Relaxed structures from a DFT study of an adlayer of acac on Ni/Si-terminated NiSi(010) (axes b < a < c)

They can include metastable forms and reference structures, such as a clean host or a free molecule. Learned potentials proposed many of the starting structures, and made any amorphous part.

A slab (C10H14Ni60O4Si60), relaxed in rev-vdW-DF2 with the first 48 atoms held:
148
Lattice="15.2252 0 0 -4.7476 11.3801 0 0 0 27.5" pbc="T T F"
Ni 6.304 1.151 6
Ni 13.917 1.151 6
Ni 0.941 2.584 6
Ni 8.554 2.584 6
Si 3.21 2.788 6
Si 10.822 2.788 6
Si -1.292 3.429 6
Si 6.32 3.429 6
Ni 2.184 4.944 6
Ni 9.797 4.944 6
Ni 4.434 6.378 6
Ni 12.046 6.378 6
Si -0.91 6.582 6
Si 6.702 6.582 6
Si 2.2 7.222 6
Si 9.813 7.222 6
Ni -1.936 8.738 6
Ni 5.677 8.738 6
Ni 0.314 10.171 6
Ni 7.926 10.171 6
Si 2.582 10.375 6
Si 10.195 10.375 6
Si -1.92 11.015 6
Si 5.693 11.015 6
Si 4.785 0.365 7.682
Si 12.397 0.365 7.682
Si 0.283 1.005 7.682
Si 7.895 1.005 7.682
Ni 2.552 1.209 7.682
Ni 10.164 1.209 7.682
Ni 4.801 2.643 7.682
Ni 12.414 2.643 7.682
Si 0.665 4.158 7.682
Si 8.277 4.158 7.682
Si 3.775 4.798 7.682
Si 11.388 4.798 7.682
Ni -1.569 5.003 7.682
Ni 6.044 5.003 7.682
Ni 0.681 6.436 7.682
Ni 8.294 6.436 7.682
Si 4.157 7.952 7.682
Si 11.77 7.952 7.682
Si -0.345 8.592 7.682
Si 7.268 8.592 7.682
Ni 1.924 8.796 7.682
Ni 9.537 8.796 7.682
Ni -3.439 10.229 7.682
Ni 4.174 10.229 7.682
Ni 0.939 2.568 9.339
Ni 8.543 2.582 9.337
Si 10.792 2.828 9.299
Si -1.262 3.436 9.348
Ni 9.779 4.958 9.335
Si 2.21 7.197 9.346
Si 2.568 10.382 9.336
Si 10.178 10.383 9.345
Si -1.917 11.007 9.35
Si 5.7 10.985 9.318
Ni 6.286 1.12 9.407
Ni 13.914 1.147 9.369
Si 3.206 2.77 9.351
Si 6.319 3.401 9.351
Ni 2.186 4.911 9.399
Ni 4.433 6.374 9.394
Ni 12.041 6.381 9.371
Si -0.919 6.589 9.354
Si 6.702 6.577 9.351
Si 9.801 7.238 9.367
Ni -1.935 8.729 9.388
Ni 5.67 8.717 9.353
Ni 7.928 10.15 9.359
Ni 0.302 10.165 9.363
Ni 10.186 1.225 10.934
Ni 12.387 2.675 10.923
Si 12.341 0.392 10.973
Si 7.959 1.002 11.009
Ni 2.536 1.199 11.043
Ni 4.787 2.616 11.047
Si 8.315 4.168 11.041
Si 3.856 4.744 11.011
Si 11.399 4.784 11.004
Ni 6.095 4.982 11.03
Ni 0.671 6.43 11.006
Ni 8.288 6.439 11.032
Si 11.717 7.986 11.02
Si 7.29 8.572 11.027
Ni 1.954 8.8 11.012
Ni 4.182 10.248 11
Ni -3.478 10.274 10.998
Si 4.688 0.314 11.111
Si 0.292 1.056 11.077
Si 0.607 4.106 11.072
Ni -1.543 4.998 11.058
Si 4.129 7.992 11.059
Si -0.268 8.588 11.054
Ni 9.55 8.789 11.104
Ni 6.3 1.105 12.433
Ni 2.193 4.877 12.415
Ni -1.96 8.681 12.432
Ni 13.789 1.168 12.48
Ni 12.058 6.347 12.518
Ni 4.376 6.351 12.51
Ni 5.674 8.748 12.535
Ni 7.861 10.187 12.515
Ni 8.603 2.542 12.555
Si 3.136 2.803 12.642
Si 6.453 3.33 12.607
Ni 9.834 4.881 12.579
Si 6.62 6.674 12.642
Si 2.537 10.421 12.585
Si 5.751 11.035 12.635
Si 10.872 2.816 12.677
Si -1.346 3.41 12.682
Si -0.904 6.669 12.729
Si 9.901 7.132 12.678
Si 2.193 7.156 12.678
Si 10.093 10.486 12.657
Si -1.986 10.934 12.723
Ni 0.826 2.56 12.795
Ni 0.231 10.139 12.754
O -4.29 10.397 14.098
O -0.011 6.647 14.167
O 2.804 9.919 14.192
O 3.334 2.254 14.254
C 1.125 7.548 14.313
C -3.149 11.25 14.328
C 1.129 1.286 14.525
C 0.618 8.957 14.511
C 1.981 2.376 14.65
C 1.467 10.055 14.624
H 6.41 0.771 15.082
H 0.176 1.354 15.065
H 2.095 4.457 15.09
H -0.312 8.999 15.087
C 1.714 3.537 15.55
H 2.386 6.189 15.479
H -2.22 9.7 15.531
C 1.27 11.226 15.535
C 1.898 7.165 15.576
C -2.532 10.75 15.632
H 0.644 3.661 15.759
H 2.685 7.91 15.758
H 0.219 11.377 15.796
H -1.674 11.37 15.916
H 1.216 7.138 16.442
H -3.287 10.805 16.434
H 2.258 3.386 16.5
H 1.847 11.039 16.459

A slab (C15H21Ni60O6Si60), relaxed in rev-vdW-DF2 with the first 48 atoms held:
162
Lattice="15.2252 0 0 -4.7476 11.3801 0 0 0 27.5" pbc="T T F"
Ni 6.304 1.151 6
Ni 13.917 1.151 6
Ni 0.941 2.584 6
Ni 8.554 2.584 6
Si 3.21 2.788 6
Si 10.822 2.788 6
Si -1.292 3.429 6
Si 6.32 3.429 6
Ni 2.184 4.944 6
Ni 9.797 4.944 6
Ni 4.434 6.378 6
Ni 12.046 6.378 6
Si -0.91 6.582 6
Si 6.702 6.582 6
Si 2.2 7.222 6
Si 9.813 7.222 6
Ni -1.936 8.738 6
Ni 5.677 8.738 6
Ni 0.314 10.171 6
Ni 7.926 10.171 6
Si 2.582 10.375 6
Si 10.195 10.375 6
Si -1.92 11.015 6
Si 5.693 11.015 6
Si 4.785 0.365 7.682
Si 12.397 0.365 7.682
Si 0.283 1.005 7.682
Si 7.895 1.005 7.682
Ni 2.552 1.209 7.682
Ni 10.164 1.209 7.682
Ni 4.801 2.643 7.682
Ni 12.414 2.643 7.682
Si 0.665 4.158 7.682
Si 8.277 4.158 7.682
Si 3.775 4.798 7.682
Si 11.388 4.798 7.682
Ni -1.569 5.003 7.682
Ni 6.044 5.003 7.682
Ni 0.681 6.436 7.682
Ni 8.294 6.436 7.682
Si 4.157 7.952 7.682
Si 11.77 7.952 7.682
Si -0.345 8.592 7.682
Si 7.268 8.592 7.682
Ni 1.924 8.796 7.682
Ni 9.537 8.796 7.682
Ni -3.439 10.229 7.682
Ni 4.174 10.229 7.682
Ni 0.957 2.575 9.343
Si 10.773 2.865 9.269
Si -1.239 3.451 9.342
Ni 9.774 4.968 9.329
Si 2.203 7.185 9.34
Si 9.817 7.239 9.347
Ni 7.944 10.129 9.347
Si 2.539 10.381 9.309
Si 10.186 10.399 9.33
Si 5.731 10.936 9.273
Ni 6.261 1.145 9.393
Ni 13.926 1.157 9.355
Ni 8.523 2.601 9.359
Si 3.242 2.773 9.386
Si 6.303 3.435 9.384
Ni 2.2 4.903 9.413
Ni 4.435 6.358 9.383
Ni 12.019 6.378 9.421
Si -0.94 6.588 9.353
Si 6.701 6.553 9.351
Ni -1.944 8.737 9.385
Ni 5.679 8.681 9.387
Ni 0.283 10.17 9.362
Si -1.917 11.023 9.354
Ni 10.204 1.199 10.8
Ni 12.394 2.678 10.85
Si 12.347 0.396 10.925
Si 7.959 0.936 10.918
Ni 4.171 10.232 10.939
Si 3.894 4.778 11.047
Ni 0.656 6.432 10.997
Ni 8.325 6.442 10.998
Si 4.086 7.973 11.031
Si 11.712 8.013 11.043
Si 7.326 8.529 11.047
Si -0.284 8.59 11.047
Ni 1.932 8.799 10.99
Ni -3.474 10.292 10.984
Si 4.69 0.344 11.117
Si 0.289 1.076 11.083
Ni 2.539 1.221 11.059
Ni 4.814 2.657 11.147
Si 0.597 4.113 11.074
Si 8.359 4.192 11.073
Si 11.335 4.761 11.076
Ni -1.569 4.998 11.075
Ni 6.144 4.998 11.124
Ni 9.566 8.8 11.058
Ni 6.355 1.082 12.41
Ni 8.677 2.42 12.395
Ni 2.189 4.893 12.402
Ni -1.961 8.695 12.443
Ni 5.642 8.777 12.427
Ni 13.754 1.185 12.466
Ni 4.386 6.402 12.536
Ni 12.024 6.362 12.517
Ni 7.842 10.21 12.476
Si 10.927 2.705 12.633
Si 2.561 10.399 12.562
Si 10.076 10.501 12.616
Si 5.724 11.069 12.567
Si 3.119 2.822 12.678
Si 6.542 3.303 12.658
Si -1.367 3.414 12.676
Si -0.922 6.673 12.716
Si 6.675 6.712 12.731
Si 9.852 7.109 12.688
Si 2.184 7.165 12.662
Ni 0.243 10.149 12.733
Si -1.989 10.948 12.72
Ni 0.808 2.571 12.803
Ni 9.793 4.783 12.774
O 8.96 7.646 14.029
O -4.317 10.402 14.064
O 6.664 4.029 14.226
O -0.025 6.645 14.154
O 2.794 9.919 14.183
O 3.295 2.278 14.296
C 7.897 6.701 14.318
C 1.111 7.546 14.296
C -3.176 11.248 14.316
C 1.098 1.281 14.526
C 0.604 8.955 14.491
C 8.582 5.38 14.612
C 1.447 10.059 14.591
C 1.936 2.379 14.672
C 7.932 4.169 14.712
H 8.377 2.069 14.947
H 6.285 0.801 14.964
H 0.134 1.337 15.047
H 1.972 4.466 15.12
H -0.331 9.001 15.058
H 9.476 5.49 15.242
H 6.736 8.219 15.338
H 2.394 6.194 15.447
C 8.446 3.015 15.512
C 7.152 7.222 15.545
H -2.26 9.683 15.51
C 1.226 11.251 15.47
C 1.633 3.529 15.577
C 1.893 7.162 15.555
C -2.576 10.731 15.622
H 2.67 7.917 15.74
H 9.486 3.17 15.823
H 0.56 3.61 15.791
H 6.327 6.541 15.803
H 0.179 11.354 15.768
H -1.724 11.349 15.929
H 7.807 2.905 16.407
H 1.214 7.118 16.423
H 7.842 7.297 16.402
H -3.342 10.77 16.413
H 1.851 11.135 16.374
H 2.186 3.393 16.524

A slab (C15H21Ni60O6Si60), relaxed in rev-vdW-DF2 with the first 48 atoms held:
162
Lattice="15.2252 0 0 -4.7476 11.3801 0 0 0 27.5" pbc="T T F"
Ni 6.304 1.151 6
Ni 13.917 1.151 6
Ni 0.941 2.584 6
Ni 8.554 2.584 6
Si 3.21 2.788 6
Si 10.822 2.788 6
Si -1.292 3.429 6
Si 6.32 3.429 6
Ni 2.184 4.944 6
Ni 9.797 4.944 6
Ni 4.434 6.378 6
Ni 12.046 6.378 6
Si -0.91 6.582 6
Si 6.702 6.582 6
Si 2.2 7.222 6
Si 9.813 7.222 6
Ni -1.936 8.738 6
Ni 5.677 8.738 6
Ni 0.314 10.171 6
Ni 7.926 10.171 6
Si 2.582 10.375 6
Si 10.195 10.375 6
Si -1.92 11.015 6
Si 5.693 11.015 6
Si 4.785 0.365 7.682
Si 12.397 0.365 7.682
Si 0.283 1.005 7.682
Si 7.895 1.005 7.682
Ni 2.552 1.209 7.682
Ni 10.164 1.209 7.682
Ni 4.801 2.643 7.682
Ni 12.414 2.643 7.682
Si 0.665 4.158 7.682
Si 8.277 4.158 7.682
Si 3.775 4.798 7.682
Si 11.388 4.798 7.682
Ni -1.569 5.003 7.682
Ni 6.044 5.003 7.682
Ni 0.681 6.436 7.682
Ni 8.294 6.436 7.682
Si 4.157 7.952 7.682
Si 11.77 7.952 7.682
Si -0.345 8.592 7.682
Si 7.268 8.592 7.682
Ni 1.924 8.796 7.682
Ni 9.537 8.796 7.682
Ni -3.439 10.229 7.682
Ni 4.174 10.229 7.682
Si 10.798 2.824 9.327
Si -1.273 3.424 9.346
Ni 4.445 6.355 9.337
Si -0.944 6.565 9.342
Si 6.698 6.583 9.335
Si 2.198 7.163 9.321
Si 2.539 10.399 9.294
Si -1.92 11.002 9.345
Si 5.729 11.001 9.321
Ni 13.931 1.143 9.385
Ni 6.277 1.169 9.357
Ni 0.947 2.576 9.361
Ni 8.543 2.59 9.376
Si 3.23 2.79 9.363
Si 6.315 3.448 9.364
Ni 2.18 4.896 9.414
Ni 9.784 4.96 9.353
Ni 12.012 6.368 9.378
Si 9.823 7.246 9.362
Ni -1.954 8.708 9.388
Ni 5.684 8.719 9.366
Ni 0.284 10.174 9.378
Ni 7.942 10.153 9.363
Si 10.199 10.38 9.355
Si 7.936 0.917 10.944
Ni 1.933 8.788 10.921
Ni 4.163 10.224 10.902
Si 12.357 0.398 10.99
Ni 2.59 1.226 11.028
Ni 10.203 1.184 10.997
Ni 12.386 2.684 10.968
Si 8.277 4.216 11.02
Si 3.867 4.806 11.032
Ni -1.605 4.989 11.041
Ni 0.649 6.412 11.011
Ni 8.292 6.479 10.991
Si 4.102 7.962 10.961
Si -0.289 8.534 10.99
Si 7.314 8.569 11.045
Ni -3.433 10.236 11.002
Si 4.746 0.409 11.055
Si 0.368 1.01 11.062
Ni 4.829 2.679 11.096
Si 0.561 4.113 11.097
Si 11.339 4.822 11.114
Ni 6.108 5.023 11.086
Si 11.711 7.927 11.104
Ni 9.577 8.805 11.088
Ni 13.885 1.115 12.416
Ni 8.574 2.48 12.385
Ni 2.17 4.944 12.403
Ni -1.908 8.677 12.433
Ni 5.602 8.745 12.436
Ni 6.357 1.058 12.486
Ni 4.407 6.42 12.519
Ni 0.291 10.134 12.48
Ni 7.896 10.188 12.517
Si 10.78 2.83 12.613
Si 3.138 2.866 12.608
Si 6.462 3.32 12.643
Si -0.975 6.586 12.627
Si 2.265 7.196 12.595
Si 2.572 10.366 12.62
Si 5.722 10.969 12.624
Si -1.365 3.362 12.712
Ni 9.652 4.869 12.678
Si 6.67 6.709 12.719
Si 9.783 7.162 12.71
Si 10.184 10.481 12.706
Si -1.914 10.951 12.686
Ni 0.85 2.574 12.755
Ni 11.945 6.332 12.759
O 11.562 2.788 14.098
O 8.901 7.654 14.08
O -4.143 10.455 14.143
O 3.414 2.361 14.213
O 6.555 4.068 14.2
O -0.787 6.051 14.249
C 12.705 3.651 14.321
C 7.833 6.7 14.334
C -3.008 11.35 14.308
C 1.233 1.38 14.509
C 12.238 5.068 14.517
C 2.075 2.481 14.64
C 8.501 5.368 14.596
C -2.142 6.165 14.631
C 7.828 4.166 14.683
H 8.13 2.045 14.94
H -2.059 8.255 15.034
H 0.298 1.415 15.076
H 2.234 4.58 15.098
H 11.3 5.141 15.077
H 9.383 5.451 15.245
H 6.657 8.2 15.363
H 13.637 2.107 15.53
C 8.317 2.993 15.473
C -2.436 7.339 15.507
H -1.774 9.982 15.494
C 13.32 3.155 15.627
C 1.868 3.647 15.555
C 7.065 7.197 15.555
C -2.254 10.962 15.582
H 9.386 3.072 15.705
H 11.714 7.458 15.694
H 3.284 0.321 15.773
H 0.819 3.776 15.834
H 6.232 6.515 15.783
H -1.053 3.781 15.915
H 7.736 2.951 16.412
H 12.563 3.207 16.428
H 7.738 7.25 16.428
H -2.948 10.942 16.439
H 2.463 3.468 16.469
H -1.905 7.215 16.469

A slab (C15H21Ni60O6Si60), relaxed in rev-vdW-DF2 with the first 48 atoms held:
162
Lattice="15.2252 0 0 -4.7476 11.3801 0 0 0 27.5" pbc="T T F"
Ni 6.304 1.151 6
Ni 13.917 1.151 6
Ni 0.941 2.584 6
Ni 8.554 2.584 6
Si 3.21 2.788 6
Si 10.822 2.788 6
Si -1.292 3.429 6
Si 6.32 3.429 6
Ni 2.184 4.944 6
Ni 9.797 4.944 6
Ni 4.434 6.378 6
Ni 12.046 6.378 6
Si -0.91 6.582 6
Si 6.702 6.582 6
Si 2.2 7.222 6
Si 9.813 7.222 6
Ni -1.936 8.738 6
Ni 5.677 8.738 6
Ni 0.314 10.171 6
Ni 7.926 10.171 6
Si 2.582 10.375 6
Si 10.195 10.375 6
Si -1.92 11.015 6
Si 5.693 11.015 6
Si 4.785 0.365 7.682
Si 12.397 0.365 7.682
Si 0.283 1.005 7.682
Si 7.895 1.005 7.682
Ni 2.552 1.209 7.682
Ni 10.164 1.209 7.682
Ni 4.801 2.643 7.682
Ni 12.414 2.643 7.682
Si 0.665 4.158 7.682
Si 8.277 4.158 7.682
Si 3.775 4.798 7.682
Si 11.388 4.798 7.682
Ni -1.569 5.003 7.682
Ni 6.044 5.003 7.682
Ni 0.681 6.436 7.682
Ni 8.294 6.436 7.682
Si 4.157 7.952 7.682
Si 11.77 7.952 7.682
Si -0.345 8.592 7.682
Si 7.268 8.592 7.682
Ni 1.924 8.796 7.682
Ni 9.537 8.796 7.682
Ni -3.439 10.229 7.682
Ni 4.174 10.229 7.682
Si 10.789 2.789 9.327
Si -1.259 3.406 9.317
Ni 4.435 6.364 9.344
Si -0.944 6.591 9.317
Si 6.694 6.58 9.333
Si 2.212 7.179 9.313
Ni -1.948 8.748 9.341
Si 10.183 10.381 9.348
Si -1.909 11.034 9.345
Ni 13.923 1.138 9.36
Ni 6.288 1.155 9.373
Ni 0.934 2.564 9.376
Ni 8.533 2.574 9.379
Si 3.218 2.782 9.368
Si 6.298 3.428 9.356
Ni 2.178 4.899 9.397
Ni 9.785 4.938 9.361
Ni 12.026 6.366 9.383
Si 9.828 7.226 9.354
Ni 5.675 8.738 9.385
Ni 0.301 10.188 9.383
Ni 7.928 10.16 9.375
Si 2.59 10.398 9.351
Si 5.694 11.014 9.362
Ni 12.418 2.665 10.945
Ni 0.661 6.422 10.943
Ni 1.917 8.796 10.931
Si 12.405 0.411 11.009
Si 7.943 0.955 11.002
Si 8.219 4.198 11.007
Si 11.4 4.742 11.035
Si 3.83 4.802 11.034
Ni -1.567 4.979 10.972
Ni 6.067 5.012 11.043
Ni 8.303 6.443 10.989
Si 4.091 7.992 10.976
Si 11.756 7.992 11.03
Si -0.319 8.54 10.978
Si 7.341 8.506 11
Ni -3.429 10.265 10.976
Si 4.72 0.424 11.052
Si 0.269 1.026 11.129
Ni 2.544 1.233 11.053
Ni 10.227 1.191 11.07
Ni 4.801 2.688 11.117
Si 0.604 4.116 11.085
Ni 9.612 8.759 11.081
Ni 4.168 10.264 11.086
Ni 8.568 2.546 12.418
Ni 2.153 4.963 12.439
Ni 5.661 8.702 12.416
Ni 7.975 10.102 12.404
Ni 6.318 1.071 12.498
Ni 9.744 4.872 12.488
Ni 4.387 6.423 12.495
Ni 11.96 6.365 12.507
Ni -1.918 8.683 12.484
Ni 0.246 10.14 12.473
Si -1.315 3.38 12.644
Si -0.985 6.624 12.566
Si 2.233 7.222 12.62
Si 10.208 10.434 12.649
Si 5.857 10.932 12.647
Ni 13.798 1.089 12.669
Si 3.128 2.867 12.653
Si 10.818 2.864 12.694
Si 6.43 3.339 12.663
Si 6.67 6.634 12.682
Si 9.752 7.123 12.745
Si 2.486 10.361 12.665
Si -1.939 10.964 12.684
Ni 0.847 2.568 12.773
O 13.017 3.91 13.994
O -4.186 10.416 14.118
O 10.784 0.263 14.221
O 6.249 4.072 14.193
O 8.867 7.465 14.158
O 3.357 2.382 14.276
C 12 2.918 14.296
C -3.038 11.29 14.31
C 7.674 6.646 14.386
C 1.21 1.314 14.545
C 12.718 1.617 14.54
C 12.084 0.392 14.637
C 2.007 2.446 14.671
H 7.939 9.697 14.831
C 7.375 4.188 14.98
C 8.095 5.332 14.976
H 6.392 8.307 15.026
H 0.267 1.341 15.099
H 2.04 4.55 15.14
H 13.603 1.727 15.182
H 7.902 2.117 15.191
H 10.833 4.378 15.379
C 6.794 7.361 15.421
H -1.989 9.737 15.404
C 7.906 10.631 15.414
C -2.297 10.785 15.548
C 11.285 3.392 15.552
C 1.677 3.603 15.568
H 3.349 0.015 15.724
H 0.596 3.681 15.746
H 8.941 5.403 15.667
H 5.941 6.713 15.671
H 10.501 2.675 15.832
C 7.648 2.988 15.825
H 8.927 10.848 15.752
H 7.372 7.562 16.338
H 7.254 10.444 16.285
H 6.732 2.722 16.376
H 12.008 3.477 16.381
H -2.952 10.84 16.433
H 8.46 3.168 16.538
H 2.192 3.454 16.535

A slab (C15H21Ni60O6Si60), relaxed in rev-vdW-DF2 with the first 48 atoms held:
162
Lattice="15.2252 0 0 -4.7476 11.3801 0 0 0 27.5" pbc="T T F"
Ni 6.304 1.151 6
Ni 13.917 1.151 6
Ni 0.941 2.584 6
Ni 8.554 2.584 6
Si 3.21 2.788 6
Si 10.822 2.788 6
Si -1.292 3.429 6
Si 6.32 3.429 6
Ni 2.184 4.944 6
Ni 9.797 4.944 6
Ni 4.434 6.378 6
Ni 12.046 6.378 6
Si -0.91 6.582 6
Si 6.702 6.582 6
Si 2.2 7.222 6
Si 9.813 7.222 6
Ni -1.936 8.738 6
Ni 5.677 8.738 6
Ni 0.314 10.171 6
Ni 7.926 10.171 6
Si 2.582 10.375 6
Si 10.195 10.375 6
Si -1.92 11.015 6
Si 5.693 11.015 6
Si 4.785 0.365 7.682
Si 12.397 0.365 7.682
Si 0.283 1.005 7.682
Si 7.895 1.005 7.682
Ni 2.552 1.209 7.682
Ni 10.164 1.209 7.682
Ni 4.801 2.643 7.682
Ni 12.414 2.643 7.682
Si 0.665 4.158 7.682
Si 8.277 4.158 7.682
Si 3.775 4.798 7.682
Si 11.388 4.798 7.682
Ni -1.569 5.003 7.682
Ni 6.044 5.003 7.682
Ni 0.681 6.436 7.682
Ni 8.294 6.436 7.682
Si 4.157 7.952 7.682
Si 11.77 7.952 7.682
Si -0.345 8.592 7.682
Si 7.268 8.592 7.682
Ni 1.924 8.796 7.682
Ni 9.537 8.796 7.682
Ni -3.439 10.229 7.682
Ni 4.174 10.229 7.682
Ni 13.894 1.175 9.314
Si 10.819 2.775 9.349
Si -1.279 3.457 9.349
Si -0.923 6.592 9.337
Si 6.666 6.577 9.33
Si 9.84 7.177 9.309
Ni 0.334 10.151 9.339
Si 10.128 10.407 9.284
Si -1.848 10.985 9.285
Ni 6.305 1.126 9.414
Ni 0.914 2.599 9.401
Ni 8.555 2.574 9.375
Si 3.208 2.814 9.355
Si 6.303 3.407 9.36
Ni 9.807 4.91 9.374
Ni 2.171 4.951 9.354
Ni 12.05 6.343 9.381
Ni 4.402 6.381 9.391
Si 2.188 7.234 9.351
Ni -1.926 8.713 9.364
Ni 5.654 8.737 9.392
Ni 7.896 10.161 9.374
Si 2.608 10.368 9.372
Si 5.693 11.022 9.375
Ni -3.445 10.254 10.811
Ni 2.523 1.187 10.904
Ni 9.59 8.744 10.949
Si 12.476 0.412 11.049
Si 0.221 0.954 11.026
Si 8.001 0.975 11.006
Ni 12.456 2.662 10.983
Si 8.229 4.195 11.009
Si 3.804 4.761 11.022
Ni 6.053 4.992 11.046
Ni 8.301 6.433 10.955
Ni 0.649 6.496 10.998
Si 4.064 8.009 11.043
Si 11.731 7.976 10.982
Si 7.323 8.493 10.986
Si 4.706 0.319 11.056
Ni 10.278 1.194 11.102
Ni 4.776 2.649 11.092
Si 0.644 4.229 11.052
Si 11.437 4.752 11.081
Ni -1.529 5.023 11.076
Si -0.341 8.665 11.105
Ni 1.906 8.822 11.05
Ni 4.192 10.276 11.126
Ni 6.3 1.113 12.4
Ni 8.591 2.558 12.438
Ni 5.675 8.692 12.428
Ni 8.049 10.062 12.377
Ni 0.905 2.529 12.473
Ni 2.198 4.858 12.524
Ni 9.755 4.889 12.502
Ni 4.352 6.386 12.489
Ni 11.93 6.422 12.549
Ni -2.092 8.81 12.497
Si 6.647 6.627 12.647
Si 10.321 10.351 12.59
Si -1.988 11.075 12.644
Si 3.13 2.753 12.665
Si 10.858 2.871 12.742
Si -1.236 3.33 12.66
Si 6.434 3.354 12.652
Si -1.028 6.734 12.662
Si 2.158 7.155 12.693
Si 9.736 7.168 12.694
Si 2.499 10.432 12.66
Si 5.933 10.911 12.668
Ni 13.925 1.012 12.753
Ni 0.19 10.194 12.796
O 13.121 3.881 14.009
O -0.139 6.649 14.086
O 8.822 7.533 14.087
O 10.881 0.255 14.236
O 6.307 4.038 14.218
C 12.1 2.902 14.325
C 7.675 6.659 14.332
C 1.016 7.498 14.298
O 2.696 9.948 14.288
C 0.529 8.906 14.533
C 12.82 1.596 14.568
C 12.177 0.376 14.661
C 1.337 10.029 14.667
C 7.476 4.193 14.931
C 8.172 5.353 14.88
H 7.994 9.672 14.869
H 6.366 8.269 15.034
H 6.053 0.762 15.09
H 8.106 2.147 15.143
H -0.436 8.941 15.053
H 13.717 1.705 15.196
H 10.947 4.357 15.434
H 2.027 5.928 15.404
C 6.794 7.321 15.399
C 7.981 10.61 15.444
H 9.05 5.444 15.527
C 1.731 6.979 15.547
C 11.421 3.379 15.6
H 5.96 6.647 15.644
C 1.012 11.19 15.558
H 2.635 7.577 15.738
C 7.836 3.016 15.775
H 9.004 10.819 15.782
H -0.06 11.226 15.794
H 10.662 2.651 15.915
H 7.381 7.512 16.313
H 7.329 10.447 16.32
H 6.958 2.721 16.371
H 12.173 3.485 16.399
H 1.063 7.04 16.422
H 8.667 3.242 16.451
H 1.585 11.084 16.497
